Relaxed structures from a DFT study of SiH2(NEt2)2 adsorbed on α-quartz SiO2(0001) with 9.7 geminal silanols per nm²

They can include metastable forms and reference structures, such as a clean host or a free molecule. Learned potentials proposed many of the starting structures, and made any amorphous part.

A slab (C8H50N2O84Si36), relaxed in r2SCAN+rVV10 with the first 56 atoms held:
180
Lattice="12.8783 0 0 -6.4392 11.153 0 0 0 33" pbc="T T F"
O 4.898 0.035 5
H 0.004 0.703 5.009
O 0.299 1.628 5
H 8.283 2.296 5.009
O 8.578 3.221 5
H 3.683 3.89 5.009
O 3.978 4.815 5
H -0.916 5.483 5.009
O -0.621 6.408 5
H 7.363 7.076 5.009
O 7.658 8.001 5
H 2.764 8.669 5.009
O 3.058 9.595 5
H -1.836 10.263 5.009
H 6.634 0.006 5.192
H 2.035 1.599 5.192
H 10.314 3.192 5.192
H 5.714 4.786 5.192
H 1.115 6.379 5.192
H -3.485 7.972 5.192
H 4.794 9.565 5.192
O 7.541 0.274 5.441
O 2.942 1.867 5.441
O -1.658 3.46 5.441
O 6.621 5.053 5.441
O 2.022 6.647 5.441
O -2.578 8.24 5.441
O 5.701 9.833 5.441
Si 4.106 0.968 6.098
Si -0.493 2.562 6.098
Si 7.786 4.155 6.098
Si 3.187 5.748 6.098
Si -1.413 7.341 6.098
Si 6.866 8.935 6.098
Si 2.267 10.528 6.098
O 9.677 0.513 6.697
O 5.077 2.107 6.697
O 0.478 3.7 6.697
O 8.757 5.293 6.697
O 4.157 6.887 6.697
O -0.442 8.48 6.697
O -5.042 10.073 6.697
O -0.869 1.538 7.291
O 7.41 3.131 7.291
O 2.81 4.724 7.291
O -1.789 6.317 7.291
O 6.49 7.911 7.291
O 1.891 9.504 7.291
O -2.709 11.097 7.291
Si 10.744 0.739 7.89
Si 6.144 2.333 7.89
Si 1.545 3.926 7.89
Si -3.054 5.519 7.89
Si 5.224 7.113 7.89
Si 0.625 8.706 7.89
Si -3.974 10.299 7.89
O 6.614 0.914 8.486
O 2.021 2.51 8.491
O 10.326 4.097 8.457
O 5.689 5.693 8.494
O 1.1 7.294 8.503
O -3.51 8.876 8.485
O 4.774 10.47 8.481
O 10.056 1.569 9.088
O 5.464 3.166 9.097
O 0.865 4.765 9.092
O 9.148 6.345 9.099
O 4.541 7.946 9.094
O -0.062 9.55 9.092
O -4.642 11.14 9.099
Si 1.756 1.481 9.709
Si 10.02 3.071 9.665
Si 5.411 4.658 9.705
Si 0.828 6.253 9.71
Si -3.778 7.841 9.697
Si 4.5 9.44 9.693
Si -0.097 11.042 9.705
O 8.552 3.316 10.28
O 4.908 0.124 10.41
O 0.298 1.69 10.377
O 3.956 4.854 10.377
O -0.629 6.461 10.379
O 7.639 8.032 10.361
O 3.051 9.643 10.375
O 7.494 0.123 10.817
O 2.894 1.728 10.833
O -1.746 3.288 10.815
O 6.542 4.892 10.838
O 1.965 6.477 10.84
O -2.637 8.082 10.818
O 5.646 9.678 10.808
Si 7.87 4.207 11.44
Si 4.187 1.055 11.525
Si -0.434 2.629 11.473
Si 3.25 5.768 11.511
Si -1.341 7.398 11.487
Si 6.939 8.983 11.467
Si 2.346 10.588 11.482
O 9.857 0.527 11.987
O 0.592 3.763 11.968
O 8.929 5.31 11.958
O 4.33 6.847 12.033
O -0.27 8.49 11.998
O -4.851 10.065 11.955
O 5.239 2.142 12.079
O 7.498 3.3 12.715
O 3.707 0.195 12.806
O -0.867 1.794 12.792
O 2.785 4.921 12.805
O -1.802 6.572 12.798
O 6.48 8.174 12.787
O 1.892 9.765 12.798
Si 10.767 0.884 13.278
Si 6.222 2.503 13.322
Si 1.494 4.07 13.284
Si -3.06 5.666 13.264
Si 5.258 7.245 13.3
Si 0.644 8.857 13.286
Si -3.972 10.425 13.269
O 2.065 2.783 14.047
O -2.329 4.419 13.993
O 6.036 6.04 14.04
O 1.379 7.619 14.02
O -3.227 9.185 13.996
O 5.07 10.782 13.987
O 6.908 1.236 14.07
H 1.671 1.893 14.098
H 6.507 0.348 14.175
H 10.147 3.544 14.162
H 5.709 5.112 14.176
H 7.924 6.378 14.239
H 0.978 6.734 14.162
H -3.634 8.309 14.161
H 4.663 9.908 14.161
H -5.91 11.057 14.207
O 1.48 0.12 14.264
H 8.888 1.567 14.283
O 9.842 1.764 14.302
O 5.475 3.505 14.344
H -0.355 4.853 14.264
O 0.599 5.048 14.257
O 8.884 6.562 14.266
H 3.375 7.959 14.285
O 4.33 8.152 14.304
H -1.241 9.584 14.261
O -0.284 9.766 14.285
H 5.149 3.198 15.275
H 3.634 5.022 15.425
H 4.164 0.776 15.472
H 2.721 2.939 16.431
C 3.378 4.97 16.485
H 2.066 0.49 16.635
H 2.361 5.346 16.601
Si 4.694 1.13 16.81
N 4.768 2.896 16.796
H -3.802 9.23 16.851
H 6.096 0.707 17.037
C 3.448 3.537 16.988
H 6.01 4.569 17.038
H 4.046 5.638 17.032
H 6.801 3.017 17.192
H -5.492 9.561 17.261
C 5.897 3.567 17.465
C 2.283 0.065 17.617
C -4.457 9.725 17.57
N 3.674 0.373 17.945
H 3.152 3.492 18.044
H 1.607 0.563 18.323
H -4.324 9.248 18.543
C 5.788 3.658 18.979
C 4.117 0.043 19.293
H 5.192 0.236 19.347
H 4.917 4.237 19.29
H 5.713 2.664 19.428
H 6.673 4.146 19.39
H -2.442 10.12 19.474
H 3.496 1.897 20.228
H 2.344 0.575 20.438
C 3.406 0.822 20.393
H 3.839 0.585 21.367

A slab (C8H50N2O84Si36), relaxed in r2SCAN+rVV10 with the first 56 atoms held:
180
Lattice="12.8783 0 0 -6.4392 11.153 0 0 0 33" pbc="T T F"
O 4.898 0.035 5
H 0.004 0.703 5.009
O 0.299 1.628 5
H 8.283 2.296 5.009
O 8.578 3.221 5
H 3.683 3.89 5.009
O 3.978 4.815 5
H -0.916 5.483 5.009
O -0.621 6.408 5
H 7.363 7.076 5.009
O 7.658 8.001 5
H 2.764 8.669 5.009
O 3.058 9.595 5
H -1.836 10.263 5.009
H 6.634 0.006 5.192
H 2.035 1.599 5.192
H 10.314 3.192 5.192
H 5.714 4.786 5.192
H 1.115 6.379 5.192
H -3.485 7.972 5.192
H 4.794 9.565 5.192
O 7.541 0.274 5.441
O 2.942 1.867 5.441
O -1.658 3.46 5.441
O 6.621 5.053 5.441
O 2.022 6.647 5.441
O -2.578 8.24 5.441
O 5.701 9.833 5.441
Si 4.106 0.968 6.098
Si -0.493 2.562 6.098
Si 7.786 4.155 6.098
Si 3.187 5.748 6.098
Si -1.413 7.341 6.098
Si 6.866 8.935 6.098
Si 2.267 10.528 6.098
O 9.677 0.513 6.697
O 5.077 2.107 6.697
O 0.478 3.7 6.697
O 8.757 5.293 6.697
O 4.157 6.887 6.697
O -0.442 8.48 6.697
O -5.042 10.073 6.697
O -0.869 1.538 7.291
O 7.41 3.131 7.291
O 2.81 4.724 7.291
O -1.789 6.317 7.291
O 6.49 7.911 7.291
O 1.891 9.504 7.291
O -2.709 11.097 7.291
Si 10.744 0.739 7.89
Si 6.144 2.333 7.89
Si 1.545 3.926 7.89
Si -3.054 5.519 7.89
Si 5.224 7.113 7.89
Si 0.625 8.706 7.89
Si -3.974 10.299 7.89
O 6.617 0.914 8.488
O 2.023 2.507 8.482
O 10.297 4.098 8.482
O 5.699 5.694 8.487
O 1.096 7.285 8.482
O -3.503 8.879 8.488
O 4.775 10.472 8.486
O 10.067 1.574 9.096
O 5.466 3.169 9.095
O 0.868 4.761 9.097
O 9.146 6.352 9.096
O 4.544 7.948 9.095
O -0.051 9.54 9.096
O -4.653 11.136 9.094
Si 1.751 1.477 9.697
Si 10.028 3.069 9.697
Si 5.428 4.662 9.7
Si 0.828 6.256 9.698
Si -3.774 7.846 9.7
Si 4.506 9.441 9.701
Si -0.092 11.034 9.701
O 4.894 0.087 10.375
O 0.3 1.693 10.37
O 8.575 3.278 10.373
O 3.976 4.872 10.375
O -0.623 6.465 10.376
O 7.65 8.049 10.373
O 3.056 9.649 10.382
O 7.489 0.116 10.823
O 2.894 1.712 10.817
O -1.709 3.311 10.816
O 6.569 4.895 10.822
O 1.973 6.499 10.813
O -2.633 8.079 10.822
O 5.651 9.678 10.818
Si 4.187 1.026 11.487
Si -0.41 2.629 11.481
Si 7.869 4.215 11.485
Si 3.27 5.818 11.481
Si -1.333 7.402 11.487
Si 6.948 8.995 11.482
Si 2.347 10.588 11.492
O 9.851 0.53 12.002
O 5.26 2.117 11.994
O 0.651 3.731 11.992
O 8.937 5.31 11.994
O 4.342 6.911 11.986
O -0.268 8.5 11.994
O -4.853 10.085 11.979
O 3.738 0.192 12.795
O -0.86 1.789 12.784
O 7.424 3.38 12.797
O 2.817 4.995 12.795
O -1.777 6.568 12.8
O 6.501 8.172 12.8
O 1.894 9.757 12.803
Si 10.777 0.887 13.287
Si 6.168 2.485 13.285
Si 1.581 4.07 13.277
Si -3.024 5.659 13.286
Si 5.252 7.265 13.283
Si 0.641 8.855 13.288
Si -3.946 10.431 13.279
O 2.36 2.811 13.931
O 6.898 1.242 14.021
O -2.284 4.405 13.99
O 5.992 6.015 13.994
O 1.379 7.602 14.001
O -3.189 9.179 13.975
O 5.076 10.787 13.994
H 6.485 0.376 14.208
H 10.186 3.531 14.162
H 5.583 5.143 14.17
H 0.969 6.736 14.19
H -3.602 8.318 14.181
H 4.664 9.923 14.19
O 1.566 0.143 14.306
H 8.9 1.593 14.289
O 9.854 1.786 14.3
H 1.924 2.001 14.256
H 4.287 3.2 14.258
O 5.241 3.403 14.274
H -0.284 4.727 14.325
O 0.666 4.94 14.319
H 7.977 6.363 14.286
O 8.933 6.548 14.306
H 3.371 7.962 14.281
O 4.325 8.156 14.294
H -1.237 9.562 14.283
O -0.281 9.752 14.3
H -5.831 11.121 14.284
H 3.889 0.912 15.424
H -0.082 2.209 15.522
H 10.949 3.296 16.426
H 3.393 3.485 16.448
C 4.204 0.915 16.47
H 4.804 0.02 16.65
H 4.852 1.78 16.622
H -0.45 5.26 16.826
Si 0.382 1.78 16.878
H 1.801 4.058 16.896
H 0.201 0.306 17.012
H -2.148 5.675 17.12
N 2.057 2.017 17.15
C 2.598 3.37 17.195
H -3.994 11.145 17.282
C 2.994 0.928 17.398
C -1.671 3.587 17.446
C -1.31 5.068 17.472
N -0.598 2.721 17.918
H 10.304 3.415 18.044
H 3.35 0.954 18.438
H 3.502 4.811 18.525
H -1.053 5.4 18.479
C 3.131 3.785 18.561
H 3.957 3.146 18.88
H 2.346 3.731 19.317
C -0.482 2.578 19.364
H 11.449 0.642 19.558
H 0.519 2.195 19.588
H 10.34 1.998 19.779
H -0.541 3.566 19.839
C 11.354 1.646 19.976
H 11.48 1.583 21.058

A slab (C8H50N2O84Si36), relaxed in r2SCAN+rVV10 with the first 56 atoms held:
180
Lattice="12.8783 0 0 -6.4392 11.153 0 0 0 33" pbc="T T F"
O 4.898 0.035 5
H 0.004 0.703 5.009
O 0.299 1.628 5
H 8.283 2.296 5.009
O 8.578 3.221 5
H 3.683 3.89 5.009
O 3.978 4.815 5
H -0.916 5.483 5.009
O -0.621 6.408 5
H 7.363 7.076 5.009
O 7.658 8.001 5
H 2.764 8.669 5.009
O 3.058 9.595 5
H -1.836 10.263 5.009
H 6.634 0.006 5.192
H 2.035 1.599 5.192
H 10.314 3.192 5.192
H 5.714 4.786 5.192
H 1.115 6.379 5.192
H -3.485 7.972 5.192
H 4.794 9.565 5.192
O 7.541 0.274 5.441
O 2.942 1.867 5.441
O -1.658 3.46 5.441
O 6.621 5.053 5.441
O 2.022 6.647 5.441
O -2.578 8.24 5.441
O 5.701 9.833 5.441
Si 4.106 0.968 6.098
Si -0.493 2.562 6.098
Si 7.786 4.155 6.098
Si 3.187 5.748 6.098
Si -1.413 7.341 6.098
Si 6.866 8.935 6.098
Si 2.267 10.528 6.098
O 9.677 0.513 6.697
O 5.077 2.107 6.697
O 0.478 3.7 6.697
O 8.757 5.293 6.697
O 4.157 6.887 6.697
O -0.442 8.48 6.697
O -5.042 10.073 6.697
O -0.869 1.538 7.291
O 7.41 3.131 7.291
O 2.81 4.724 7.291
O -1.789 6.317 7.291
O 6.49 7.911 7.291
O 1.891 9.504 7.291
O -2.709 11.097 7.291
Si 10.744 0.739 7.89
Si 6.144 2.333 7.89
Si 1.545 3.926 7.89
Si -3.054 5.519 7.89
Si 5.224 7.113 7.89
Si 0.625 8.706 7.89
Si -3.974 10.299 7.89
O 6.618 0.914 8.486
O 2.02 2.509 8.488
O 10.32 4.098 8.466
O 5.692 5.694 8.492
O 1.098 7.292 8.499
O -3.506 8.877 8.487
O 4.774 10.47 8.48
O 10.06 1.569 9.091
O 5.464 3.166 9.096
O 0.864 4.763 9.092
O 9.146 6.348 9.098
O 4.541 7.945 9.094
O -0.06 9.548 9.093
O -4.645 11.14 9.098
Si 1.754 1.481 9.706
Si 10.021 3.07 9.674
Si 5.414 4.659 9.703
Si 0.825 6.253 9.707
Si -3.777 7.844 9.699
Si 4.499 9.44 9.693
Si -0.097 11.042 9.703
O 8.554 3.303 10.299
O 4.904 0.12 10.397
O 0.298 1.693 10.378
O 3.959 4.859 10.373
O -0.632 6.459 10.376
O 7.643 8.043 10.365
O 3.049 9.644 10.373
O 7.49 0.12 10.82
O 2.892 1.727 10.828
O -1.742 3.289 10.82
O 6.547 4.892 10.834
O 1.962 6.48 10.835
O -2.637 8.08 10.822
O 5.643 9.681 10.809
Si 7.867 4.205 11.449
Si 4.186 1.052 11.514
Si -0.43 2.63 11.479
Si 3.252 5.778 11.502
Si -1.341 7.393 11.488
Si 6.939 8.993 11.469
Si 2.345 10.586 11.482
O 9.855 0.524 11.989
O 0.599 3.761 11.978
O 8.932 5.303 11.964
O 4.327 6.868 12.014
O -0.267 8.482 11.999
O -4.862 10.082 11.963
O 5.243 2.139 12.059
O 7.478 3.316 12.734
O 3.716 0.189 12.796
O -0.865 1.79 12.794
O 2.796 4.936 12.801
O -1.797 6.563 12.799
O 6.483 8.177 12.787
O 1.894 9.758 12.798
Si 10.769 0.879 13.279
Si 6.203 2.499 13.317
Si 1.519 4.066 13.284
Si -3.053 5.658 13.269
Si 5.258 7.244 13.285
Si 0.649 8.847 13.285
Si -3.963 10.424 13.269
O 2.127 2.779 14.017
O -2.324 4.412 14.001
O 6.037 6.017 13.991
O 1.385 7.612 14.022
O -3.209 9.167 13.961
O 5.069 10.777 13.99
O 6.905 1.232 14.055
H 1.705 1.911 14.142
H 5.673 5.108 14.146
H -3.624 8.3 14.143
H 6.497 0.348 14.161
H 10.152 3.537 14.168
H 7.93 6.372 14.231
H 0.989 6.724 14.167
H 4.661 9.906 14.167
O 1.52 0.108 14.298
H 8.885 1.572 14.265
O 9.84 1.76 14.302
O 5.418 3.484 14.329
H -0.326 4.835 14.286
O 0.627 5.03 14.274
O 8.89 6.553 14.271
H 3.379 7.939 14.288
O 4.334 8.131 14.308
H -1.238 9.57 14.251
O -0.281 9.753 14.288
H -5.871 11.053 14.259
H 5.119 3.205 15.268
H 4.361 0.74 15.366
H 3.491 4.993 15.848
H 7.239 4.016 16.015
H 5.053 5.569 16.441
H -2.496 8.849 16.487
Si 3.893 1.321 16.645
H 6.6 1.681 16.668
H 2.49 1.779 16.666
C 4.08 5.185 16.748
N 4.848 2.8 16.841
H -0.66 10.479 16.862
C 7.198 3.701 17.058
C 6.244 2.533 17.256
H 3.572 5.964 17.322
H -1.114 8.094 17.301
H 8.203 3.405 17.364
C -1.912 8.832 17.409
C 4.207 3.915 17.576
H 6.911 4.565 17.661
C -1.328 10.212 17.685
N 4.093 0.099 17.819
H 3.208 3.604 17.895
H -2.567 8.499 18.217
H 6.262 2.219 18.31
H 4.777 4.111 18.491
H -0.702 10.183 18.587
H 2.42 0.633 18.934
C 3.383 0.137 19.091
H -3.289 10.266 19.402
H 4.304 1.903 19.946
C 4.146 0.852 20.202
H 5.124 0.397 20.367
H 3.594 0.812 21.143
